Relaxed surfaces of TaW3 (Immm)

Miller indices refer to the conventional cell with roughly a = 3.2 Å, b = 4.5 Å, c = 9.1 Å. A slab's termination, or an adsorbate's site, needn't be the most stable one. Unless it was free, the lattice is the bulk crystal's, which may come from another functional.

A (112) slab with O added as an adsorbate (OTa8W24), relaxed in r2SCAN with the first 16 atoms held:
33
Lattice="-4.3443 5.4485 0 -6.2642 -5.4485 0 0 0 21.7119" pbc="T T F"
Ta -7.234 -3.395 6.212
Ta -6.274 2.053 6.212
W -4.39 -2.055 6.303
W -6.729 -0.667 6.298
W -1.425 -0.667 6.298
W -9.128 0.667 6.317
W -3.824 0.667 6.317
W -3.43 3.393 6.303
W -5.755 -2.725 8.478
Ta -8.185 -1.369 8.472
Ta -2.88 -1.369 8.472
W -5.323 0.016 8.453
W -0.019 0.016 8.453
W -7.708 1.359 8.475
W -2.404 1.359 8.475
W -4.795 2.723 8.478
W -7.249 -3.4 10.728
W -4.325 -2.035 10.75
W -1.406 -0.685 10.748
Ta -9.157 0.698 10.746
Ta -3.848 0.688 10.744
W -6.279 2.052 10.734
W -3.367 3.415 10.739
W -6.716 -0.697 10.756
W -8.209 -1.33 12.901
W -0.016 0.002 12.901
W -5.346 0.062 12.9
W -7.632 1.318 12.938
W -2.341 1.357 12.916
Ta -5.753 -2.735 13.048
W -2.912 -1.342 12.953
Ta -4.801 2.725 12.976
O -4.041 -2.575 14.135

A (112) slab with O added as an adsorbate (OTa8W24), relaxed in r2SCAN with the first 16 atoms held:
33
Lattice="-4.3443 5.4485 0 -6.2642 -5.4485 0 0 0 21.7119" pbc="T T F"
Ta -7.234 -3.395 6.212
Ta -6.274 2.053 6.212
W -4.39 -2.055 6.303
W -6.729 -0.667 6.298
W -1.425 -0.667 6.298
W -9.128 0.667 6.317
W -3.824 0.667 6.317
W -3.43 3.393 6.303
W -5.755 -2.725 8.478
Ta -8.185 -1.369 8.472
Ta -2.88 -1.369 8.472
W -5.323 0.016 8.453
W -0.019 0.016 8.453
W -7.708 1.359 8.475
W -2.404 1.359 8.475
W -4.795 2.723 8.478
W -7.241 -3.407 10.739
W -4.34 -2.031 10.724
Ta -9.152 0.701 10.724
Ta -3.856 0.687 10.746
W -6.29 2.055 10.739
W -3.375 3.413 10.739
W -6.718 -0.695 10.753
W -1.411 -0.689 10.762
W -8.224 -1.355 12.879
W -5.308 -0.019 12.919
W -7.671 1.379 12.885
W -2.384 1.439 12.912
Ta -5.757 -2.731 12.991
W -2.914 -1.341 12.951
Ta -4.802 2.692 13.041
W -4.344 5.445 12.959
O -5.582 4.27 14.125

A (010) slab with O added as an adsorbate (OTa8W24), relaxed in r2SCAN with the first 16 atoms held:
33
Lattice="6.3913 0 0 0 9.0516 0 0 0 21.6742" pbc="T T F"
Ta 0 0 6.188
Ta 3.196 0 6.188
W 1.598 2.328 6.312
W 4.793 2.328 6.312
W 0 4.526 6.257
W 3.196 4.526 6.257
W 1.598 6.724 6.312
W 4.793 6.724 6.312
W 1.598 0 8.423
W 4.793 0 8.423
W 0 2.241 8.449
W 3.196 2.241 8.449
W 0 6.81 8.449
W 3.196 6.81 8.449
Ta 1.598 4.526 8.489
Ta 4.793 4.526 8.489
Ta 0 0 10.689
Ta 3.196 0 10.688
W 1.596 2.289 10.741
W 4.795 2.289 10.741
W 3.196 4.526 10.718
W 1.596 6.762 10.741
W 4.795 6.762 10.741
W 0 4.526 10.761
W 1.575 0 12.908
W 4.816 0 12.908
W 0 2.161 12.913
W 3.196 2.203 12.873
W 3.196 6.849 12.873
W 0 6.891 12.913
Ta 1.625 4.526 13.015
Ta 4.766 4.526 13.015
O 0 4.526 14.172

A (001) slab with O added as an adsorbate (OTa8W24), relaxed in r2SCAN with the first 16 atoms held:
33
Lattice="6.3913 4.5162 0 -6.3913 4.5162 0 0 0 21.7205" pbc="T T F"
W -3.196 2.258 6.338
W 0 2.258 6.338
W 3.196 2.258 6.338
W -4.793 4.516 6.272
W -1.598 4.516 6.272
W 1.598 4.516 6.272
W 4.793 4.516 6.272
W 0 6.774 6.338
Ta 0 0 8.495
W -1.598 2.258 8.495
W 1.598 2.258 8.495
Ta -3.196 4.516 8.495
Ta 0 4.516 8.495
Ta 3.196 4.516 8.495
W -1.598 6.774 8.495
W 1.598 6.774 8.495
W -0.002 2.255 10.732
W 0.002 6.771 10.732
W 3.196 6.772 10.74
W 3.196 2.261 10.752
W -4.8 4.52 10.795
W -1.591 4.52 10.795
W 1.598 4.516 10.795
W 4.794 4.516 10.795
W -0.002 0.003 12.907
W -3.196 4.449 12.893
W 0.002 4.519 12.907
W 3.196 4.545 12.937
Ta -1.595 2.246 13.003
Ta 1.595 6.762 13.003
Ta 1.61 2.266 13.059
Ta -1.61 6.783 13.059
O 3.196 2.875 14.2

A (001) slab with O added as an adsorbate (OTa8W24), relaxed in r2SCAN with the first 16 atoms held:
33
Lattice="6.3913 4.5162 0 -6.3913 4.5162 0 0 0 21.7205" pbc="T T F"
W -3.196 2.258 6.338
W 0 2.258 6.338
W 3.196 2.258 6.338
W -4.793 4.516 6.272
W -1.598 4.516 6.272
W 1.598 4.516 6.272
W 4.793 4.516 6.272
W 0 6.774 6.338
Ta 0 0 8.495
W -1.598 2.258 8.495
W 1.598 2.258 8.495
Ta -3.196 4.516 8.495
Ta 0 4.516 8.495
Ta 3.196 4.516 8.495
W -1.598 6.774 8.495
W 1.598 6.774 8.495
W -0.02 2.258 10.722
W 3.196 2.258 10.739
W 0.02 6.774 10.722
W -3.196 2.258 10.752
W -4.792 4.524 10.8
W -1.599 4.524 10.8
W 1.599 4.508 10.8
W 4.792 4.508 10.8
W 0 0 12.917
W -3.196 4.514 12.944
W 0 4.516 12.917
W 3.196 4.518 12.944
Ta -1.621 2.258 12.993
Ta 1.564 2.258 13.029
Ta -1.564 6.774 13.029
Ta 1.621 6.774 12.993
O 3.196 2.258 14.189
